Relaxed structures from a DFT study of 4H-SiC (P63mc) with Bi on 6.25% of the C sites (3.0×10²¹ cm⁻³); periodic array of neutral dopants, site beside 4 Si (hexagonal), at the undoped r2SCAN lattice

They can include metastable forms, forms that only their symmetry keeps from distorting, and reference structures, such as a clean host or a free molecule. Many lattices were held, and may come from another functional.

A doped cell (BiSi16C15), relaxed in r2SCAN on the undoped crystal's lattice:
{"group": "P3m1", "cell": {"a": 6.156, "c": 10.077}, "sites": [["Bi", "1a", 0, 0, 0.1868], ["C", "1a", 0, 0, 0.6889], ["C", "1b", "1/3", "2/3", 0.937], ["C", "1c", "2/3", "1/3", 0.4392], ["C", "3d", 0.0005, 0.5002, 0.6872], ["C", "3d", 0.1682, 0.3365, 0.4488], ["C", "3d", 0.3424, 0.1712, 0.9275], ["C", "3d", 0.5063, 0.0126, 0.1814], ["Si", "1a", 0, 0, 0.5017], ["Si", "1a", 0, 0, 0.9538], ["Si", "1b", "1/3", "2/3", 0.7495], ["Si", "1c", "2/3", "1/3", 0.2499], ["Si", "3d", 0.2101, 0.4203, 0.2705], ["Si", "3d", 0.3396, 0.1698, 0.7448], ["Si", "3d", 0.5004, 0.0008, 0.505], ["Si", "3d", 0.5005, 0.0011, 0.9967]]}

A doped cell (BiSi16C15, net moment 0.5 μB), relaxed in r2SCAN on the undoped crystal's lattice:
{"group": "P3m1", "cell": {"a": 6.156, "c": 10.077}, "sites": [["Bi", "1c", "2/3", "1/3", 0.4417], ["C", "1a", 0, 0, 0.1865], ["C", "1a", 0, 0, 0.6868], ["C", "1b", "1/3", "2/3", 0.939], ["C", "3d", 0.0023, 0.5011, 0.7014], ["C", "3d", 0.0087, 0.5043, 0.1785], ["C", "3d", 0.1622, 0.3245, 0.4333], ["C", "3d", 0.3315, 0.1657, 0.9393], ["Si", "1a", 0, 0, 0.0011], ["Si", "1a", 0, 0, 0.4987], ["Si", "1b", "1/3", "2/3", 0.7593], ["Si", "1c", "2/3", "1/3", 0.2091], ["Si", "3d", 0.0054, 0.5027, 0.9954], ["Si", "3d", 0.0834, 0.5417, 0.5234], ["Si", "3d", 0.1666, 0.3333, 0.2472], ["Si", "3d", 0.3318, 0.1659, 0.7536]]}
